Relaxed structures from a DFT study of atomic F adsorbed on amorphous Ta2O5 with 4.7 OH per nm²

They can include metastable forms and reference structures, such as a clean host or a free molecule. Learned potentials proposed many of the starting structures, and made any amorphous part.

A slab (FH12O66Ta24, net moment 1 μB), relaxed in r2SCAN+rVV10 with the first 49 atoms held:
103
Lattice="11.1278 0 0 -0.443 11.4116 0 0 0 29" pbc="T T F"
H 3.724 9.519 5
H 2.882 7.387 5.176
O 2.842 9.295 5.318
O 2.924 6.495 5.567
H 0.595 9.244 5.573
H 1.855 0.684 6.546
O 0.745 9.534 6.479
H 6.773 5.905 6.679
O 9.882 7.999 6.74
O 7.698 6.181 6.752
O 4.599 10.291 6.785
O 2.536 0.328 7.125
O 4.84 5.154 7.054
Ta 2.679 9.712 7.248
Ta 3.183 6.081 7.387
O 7.596 0.341 7.471
O 9.711 10.951 7.577
H 5.228 4.593 7.747
O 1.61 5.16 7.701
O 10.525 2.332 7.774
O 10.202 5.142 7.752
Ta 9.133 6.652 7.841
O 3.209 7.957 7.753
Ta 5.841 0.005 8.033
O 1.934 2.64 7.963
Ta 10.502 9.309 8.037
O 4.866 1.625 8.154
Ta 9.224 1.087 8.33
Ta 0.371 3.85 8.551
O 7.918 2.576 8.663
O 1.227 9.525 8.707
Ta 3.028 1.444 8.814
O 8.508 8.423 8.819
O 3.427 10.754 8.916
O -0.254 7.551 9.128
O 3.652 5.793 9.381
O 8.093 5.995 9.474
O 5.946 4.169 9.618
O 5.814 10.594 9.649
Ta 7.89 4.029 9.814
O 9.86 3.814 9.904
O 9.649 0.663 10.041
O 5.704 8.032 9.97
O 10.435 9.963 10.014
O 1.763 1.004 10.234
O 3.557 2.826 10.165
O 1.224 3.877 10.188
Ta 7.494 7.897 10.373
O 2.809 8.551 10.393
Ta 0.82 8.505 10.52
Ta 4.34 4.621 10.558
Ta 4.389 9.519 10.611
Ta 0.236 0.031 11.214
O 1.171 6.807 11.492
O 7.767 9.407 11.462
O 3.804 11.206 11.521
O -0.048 2.034 11.569
O 7.981 3.493 11.565
Ta 1.944 2.732 11.717
O 1.02 10.032 11.696
O 10.385 8.011 11.758
O 5.389 5.554 11.853
Ta 9.981 3.556 12.036
O 2.902 4.643 11.961
O 9.963 5.408 12.022
O 7.747 6.835 12
O 4.816 8.956 12.327
O 3.58 2.316 12.665
O 9.728 11.124 12.699
O 1.652 0.888 12.767
O 0.795 3.901 12.871
Ta 3.515 0.406 13.086
Ta 1.783 5.74 13.211
Ta 9.667 6.936 13.163
Ta 8.216 10.187 13.161
O 6.739 11.345 13.243
Ta 6.519 5.914 13.329
O 3.042 7.106 13.301
O 9.294 3.178 13.721
O 8.758 8.513 13.916
O 0.171 6.569 14.001
O 2.956 10.07 13.982
O 6.385 4.259 14.157
O 8.376 5.758 14.223
Ta 4.046 8.533 14.156
O 5.643 7.195 14.273
O 4.864 0.822 14.45
O 2.349 5.099 14.918
Ta 6.58 0.41 15.081
Ta 8.092 3.849 15.126
O 5.486 9.691 15.057
O 8.023 10.758 15.17
O 7.416 2.06 15.352
H 1.86 4.447 15.43
H 6.138 9.114 15.472
O 3.39 7.894 15.823
H 8.451 10.358 15.931
H 3.119 6.986 16.006
O 9.672 3.968 16.224
F 7.248 4.628 16.649
O 6.319 0.098 16.945
H 9.611 4.384 17.088
H 5.429 10.758 17.338

A slab (FH12O66Ta24, net moment 1 μB), relaxed in r2SCAN+rVV10 with the first 49 atoms held:
103
Lattice="11.1278 0 0 -0.443 11.4116 0 0 0 29" pbc="T T F"
H 3.724 9.519 5
H 2.882 7.387 5.176
O 2.842 9.295 5.318
O 2.924 6.495 5.567
H 0.595 9.244 5.573
H 1.855 0.684 6.546
O 0.745 9.534 6.479
H 6.773 5.905 6.679
O 9.882 7.999 6.74
O 7.698 6.181 6.752
O 4.599 10.291 6.785
O 2.536 0.328 7.125
O 4.84 5.154 7.054
Ta 2.679 9.712 7.248
Ta 3.183 6.081 7.387
O 7.596 0.341 7.471
O 9.711 10.951 7.577
H 5.228 4.593 7.747
O 1.61 5.16 7.701
O 10.525 2.332 7.774
O 10.202 5.142 7.752
Ta 9.133 6.652 7.841
O 3.209 7.957 7.753
Ta 5.841 0.005 8.033
O 1.934 2.64 7.963
Ta 10.502 9.309 8.037
O 4.866 1.625 8.154
Ta 9.224 1.087 8.33
Ta 0.371 3.85 8.551
O 7.918 2.576 8.663
O 1.227 9.525 8.707
Ta 3.028 1.444 8.814
O 8.508 8.423 8.819
O 3.427 10.754 8.916
O -0.254 7.551 9.128
O 3.652 5.793 9.381
O 8.093 5.995 9.474
O 5.946 4.169 9.618
O 5.814 10.594 9.649
Ta 7.89 4.029 9.814
O 9.86 3.814 9.904
O 9.649 0.663 10.041
O 5.704 8.032 9.97
O 10.435 9.963 10.014
O 1.763 1.004 10.234
O 3.557 2.826 10.165
O 1.224 3.877 10.188
Ta 7.494 7.897 10.373
O 2.809 8.551 10.393
Ta 0.82 8.504 10.521
Ta 4.338 4.615 10.555
Ta 4.387 9.522 10.61
Ta 0.236 0.032 11.214
O 1.155 6.809 11.497
O 7.773 9.405 11.46
O 3.803 11.212 11.517
O -0.051 2.034 11.574
O 7.968 3.493 11.566
Ta 1.934 2.739 11.718
O 1.017 10.03 11.697
O 10.38 8.004 11.759
O 5.388 5.529 11.87
O 2.899 4.65 11.956
O 9.948 5.398 12.037
O 7.736 6.836 12.003
Ta 9.962 3.541 12.063
O 4.815 8.965 12.327
O 3.579 2.326 12.665
O 9.732 11.123 12.701
O 1.656 0.89 12.766
O 0.796 3.905 12.875
Ta 3.52 0.419 13.082
Ta 1.782 5.746 13.204
Ta 9.67 6.923 13.174
Ta 8.223 10.181 13.161
O 6.74 11.329 13.241
Ta 6.519 5.927 13.327
O 3.042 7.115 13.293
O 9.29 3.16 13.731
O 8.762 8.507 13.915
O 0.173 6.569 14.01
O 2.95 10.082 13.982
O 6.386 4.268 14.194
O 8.365 5.764 14.229
Ta 4.035 8.544 14.15
O 5.648 7.209 14.261
O 4.874 0.829 14.446
O 2.354 5.118 14.916
Ta 6.586 0.403 15.077
Ta 8.048 3.86 15.149
O 5.472 9.695 15.067
O 8.021 10.742 15.17
O 7.447 2.04 15.336
H 1.848 4.493 15.446
H 6.122 9.114 15.48
O 3.39 7.89 15.816
H 8.446 10.335 15.929
H 3.102 6.982 15.979
F 9.709 4.105 16.079
O 7.294 4.51 16.781
O 6.329 0.105 16.947
H 5.419 10.775 17.337
H 7.825 4.687 17.561

A slab (FH12O66Ta24, net moment 1 μB), relaxed in r2SCAN+rVV10 with the first 49 atoms held:
103
Lattice="11.1278 0 0 -0.443 11.4116 0 0 0 29" pbc="T T F"
H 3.724 9.519 5
H 2.882 7.387 5.176
O 2.842 9.295 5.318
O 2.924 6.495 5.567
H 0.595 9.244 5.573
H 1.855 0.684 6.546
O 0.745 9.534 6.479
H 6.773 5.905 6.679
O 9.882 7.999 6.74
O 7.698 6.181 6.752
O 4.599 10.291 6.785
O 2.536 0.328 7.125
O 4.84 5.154 7.054
Ta 2.679 9.712 7.248
Ta 3.183 6.081 7.387
O 7.596 0.341 7.471
O 9.711 10.951 7.577
H 5.228 4.593 7.747
O 1.61 5.16 7.701
O 10.525 2.332 7.774
O 10.202 5.142 7.752
Ta 9.133 6.652 7.841
O 3.209 7.957 7.753
Ta 5.841 0.005 8.033
O 1.934 2.64 7.963
Ta 10.502 9.309 8.037
O 4.866 1.625 8.154
Ta 9.224 1.087 8.33
Ta 0.371 3.85 8.551
O 7.918 2.576 8.663
O 1.227 9.525 8.707
Ta 3.028 1.444 8.814
O 8.508 8.423 8.819
O 3.427 10.754 8.916
O -0.254 7.551 9.128
O 3.652 5.793 9.381
O 8.093 5.995 9.474
O 5.946 4.169 9.618
O 5.814 10.594 9.649
Ta 7.89 4.029 9.814
O 9.86 3.814 9.904
O 9.649 0.663 10.041
O 5.704 8.032 9.97
O 10.435 9.963 10.014
O 1.763 1.004 10.234
O 3.557 2.826 10.165
O 1.224 3.877 10.188
Ta 7.494 7.897 10.373
O 2.809 8.551 10.393
Ta 0.817 8.524 10.523
Ta 4.338 4.616 10.557
Ta 4.391 9.51 10.606
Ta 0.173 0.003 11.278
O 1.366 6.873 11.488
O 7.671 9.407 11.492
O 3.843 11.192 11.524
O -0.045 2.018 11.559
O 8.028 3.574 11.6
Ta 1.964 2.707 11.72
O 10.365 8.047 11.731
O 1.025 10.036 11.704
O 5.433 5.515 11.875
O 10.088 5.465 11.938
Ta 10.106 3.622 11.975
O 2.954 4.656 11.974
O 7.792 6.839 11.982
O 4.727 8.823 12.269
O 3.586 2.303 12.666
O 9.634 11.013 12.672
O 1.648 0.879 12.779
O 0.834 3.903 12.85
Ta 3.515 0.373 13.078
O 7.545 0.522 13.148
H 8.096 1.313 13.093
Ta 9.768 6.967 13.119
Ta 1.967 5.858 13.222
Ta 8.058 10.075 13.234
Ta 6.588 5.939 13.3
O 3.163 7.204 13.479
O 9.42 3.121 13.701
O 0.274 6.607 13.95
O 8.827 8.5 13.934
O 6.18 9.918 13.923
O 3.057 10.071 13.958
O 8.443 5.66 14.097
O 6.337 4.334 14.303
O 5.832 7.265 14.257
Ta 4.394 8.715 14.27
O 4.908 0.829 14.405
Ta 8.044 3.7 14.882
O 2.459 5.055 14.889
Ta 6.533 0.211 15.075
O 7.38 2.026 15.186
F 8.103 10.837 15.199
H 2.067 4.263 15.264
H 3.186 7.056 15.795
O 3.637 7.907 15.85
O 5.001 9.955 15.85
O 8.623 4.189 16.61
H 4.362 9.99 16.57
O 6.6 0.519 16.981
H 8.514 3.642 17.393
H 6.026 11.181 17.567

A slab (FH12O66Ta24, net moment 1 μB), relaxed in r2SCAN+rVV10 with the first 49 atoms held:
103
Lattice="11.1278 0 0 -0.443 11.4116 0 0 0 29" pbc="T T F"
H 3.724 9.519 5
H 2.882 7.387 5.176
O 2.842 9.295 5.318
O 2.924 6.495 5.567
H 0.595 9.244 5.573
H 1.855 0.684 6.546
O 0.745 9.534 6.479
H 6.773 5.905 6.679
O 9.882 7.999 6.74
O 7.698 6.181 6.752
O 4.599 10.291 6.785
O 2.536 0.328 7.125
O 4.84 5.154 7.054
Ta 2.679 9.712 7.248
Ta 3.183 6.081 7.387
O 7.596 0.341 7.471
O 9.711 10.951 7.577
H 5.228 4.593 7.747
O 1.61 5.16 7.701
O 10.525 2.332 7.774
O 10.202 5.142 7.752
Ta 9.133 6.652 7.841
O 3.209 7.957 7.753
Ta 5.841 0.005 8.033
O 1.934 2.64 7.963
Ta 10.502 9.309 8.037
O 4.866 1.625 8.154
Ta 9.224 1.087 8.33
Ta 0.371 3.85 8.551
O 7.918 2.576 8.663
O 1.227 9.525 8.707
Ta 3.028 1.444 8.814
O 8.508 8.423 8.819
O 3.427 10.754 8.916
O -0.254 7.551 9.128
O 3.652 5.793 9.381
O 8.093 5.995 9.474
O 5.946 4.169 9.618
O 5.814 10.594 9.649
Ta 7.89 4.029 9.814
O 9.86 3.814 9.904
O 9.649 0.663 10.041
O 5.704 8.032 9.97
O 10.435 9.963 10.014
O 1.763 1.004 10.234
O 3.557 2.826 10.165
O 1.224 3.877 10.188
Ta 7.494 7.897 10.373
O 2.809 8.551 10.393
Ta 0.824 8.513 10.521
Ta 4.332 4.614 10.555
Ta 4.391 9.518 10.628
Ta 0.218 0.031 11.22
O -0.051 2.037 11.526
O 1.238 6.815 11.475
O 7.763 9.383 11.477
O 3.782 11.197 11.519
O 8.016 3.55 11.598
Ta 1.955 2.714 11.717
O 1.029 10.046 11.688
O 10.394 8.028 11.76
O 5.399 5.516 11.869
Ta 10.06 3.598 11.982
O 2.918 4.628 11.962
O 10.041 5.441 11.952
O 7.759 6.82 11.983
O 4.805 8.96 12.342
O 3.557 2.281 12.667
O 9.71 11.122 12.699
O 1.598 0.892 12.77
O 0.808 3.886 12.863
Ta 3.446 0.347 13.085
Ta 9.704 6.943 13.139
Ta 1.847 5.766 13.217
Ta 8.214 10.161 13.192
O 6.707 11.281 13.204
Ta 6.534 5.945 13.307
O 3.077 7.102 13.325
O 9.434 3.15 13.735
O 8.76 8.462 13.911
O 0.198 6.562 13.988
O 2.873 10.033 13.959
O 8.391 5.654 14.12
O 5.704 7.237 14.227
Ta 4.115 8.604 14.233
O 6.297 4.307 14.269
O 4.763 0.787 14.456
Ta 8.005 3.683 14.85
O 2.409 5.067 14.909
Ta 6.46 0.227 15.041
O 7.354 1.975 15.115
O 5.389 9.738 15.09
O 7.988 10.666 15.173
H 2.013 4.311 15.351
O 3.435 7.84 15.828
H 3.077 6.951 15.941
H 8.121 10.011 15.873
H 6.235 9.017 16.221
O 8.539 4.136 16.593
O 6.409 0.188 16.942
F 6.866 8.829 16.927
H 8.392 3.648 17.407
H 6.116 10.852 17.529

A slab (H12O66Ta24), relaxed in r2SCAN+rVV10 with the first 49 atoms held:
102
Lattice="11.1278 0 0 -0.443 11.4116 0 0 0 29" pbc="T T F"
H 3.724 9.519 5
H 2.882 7.387 5.176
O 2.842 9.295 5.318
O 2.924 6.495 5.567
H 0.595 9.244 5.573
H 1.855 0.684 6.546
O 0.745 9.534 6.479
H 6.773 5.905 6.679
O 9.882 7.999 6.74
O 7.698 6.181 6.752
O 4.599 10.291 6.785
O 2.536 0.328 7.125
O 4.84 5.154 7.054
Ta 2.679 9.712 7.248
Ta 3.183 6.081 7.387
O 7.596 0.341 7.471
O 9.711 10.951 7.577
H 5.228 4.593 7.747
O 1.61 5.16 7.701
O 10.525 2.332 7.774
O 10.202 5.142 7.752
Ta 9.133 6.652 7.841
O 3.209 7.957 7.753
Ta 5.841 0.005 8.033
O 1.934 2.64 7.963
Ta 10.502 9.309 8.037
O 4.866 1.625 8.154
Ta 9.224 1.087 8.33
Ta 0.371 3.85 8.551
O 7.918 2.576 8.663
O 1.227 9.525 8.707
Ta 3.028 1.444 8.814
O 8.508 8.423 8.819
O 3.427 10.754 8.916
O -0.254 7.551 9.128
O 3.652 5.793 9.381
O 8.093 5.995 9.474
O 5.946 4.169 9.618
O 5.814 10.594 9.649
Ta 7.89 4.029 9.814
O 9.86 3.814 9.904
O 9.649 0.663 10.041
O 5.704 8.032 9.97
O 10.435 9.963 10.014
O 1.763 1.004 10.234
O 3.557 2.826 10.165
O 1.224 3.877 10.188
Ta 7.494 7.897 10.373
O 2.809 8.551 10.393
Ta 0.81 8.427 10.545
Ta 4.327 4.613 10.552
Ta 4.377 9.512 10.611
Ta -0.207 11.404 11.217
O 1.215 6.758 11.402
O 7.701 9.409 11.467
O 3.764 11.204 11.512
O -0.041 2.03 11.561
O 8.009 3.506 11.584
Ta 1.953 2.716 11.716
O 10.2 8.1 11.714
O 0.993 9.982 11.725
O 2.92 4.595 11.95
O 5.372 5.517 11.887
Ta 10.042 3.594 11.973
O 9.953 5.433 11.996
O 7.693 6.826 12.001
O 4.823 8.997 12.341
O 3.57 2.281 12.682
O 9.698 11.11 12.692
O 1.625 0.87 12.769
O 0.791 3.924 12.841
Ta 1.747 5.84 13.015
Ta 3.471 0.37 13.081
Ta 9.651 7.022 13.083
O 3.067 7.156 13.211
Ta 8.193 10.159 13.161
Ta 6.484 5.958 13.327
O 6.7 11.305 13.254
O 9.394 3.175 13.746
O 0.148 6.665 13.916
O 8.653 8.491 13.971
O 2.897 10.064 14.011
Ta 3.996 8.53 14.145
O 8.329 5.692 14.166
O 6.29 4.291 14.262
O 5.663 7.25 14.275
O 4.821 0.785 14.467
O 2.343 5.274 14.813
Ta 8.021 3.772 14.874
Ta 6.524 0.349 15.077
O 5.422 9.689 15.125
O 7.996 10.76 15.177
O 7.363 2.04 15.269
H 1.911 4.564 15.293
H 6.099 9.092 15.467
H 2.988 6.877 15.767
O 3.338 7.788 15.764
H 8.413 10.338 15.932
O 8.602 4.243 16.605
H 8.854 5.117 16.909
O 6.331 0.139 16.97
H 5.466 10.822 17.429
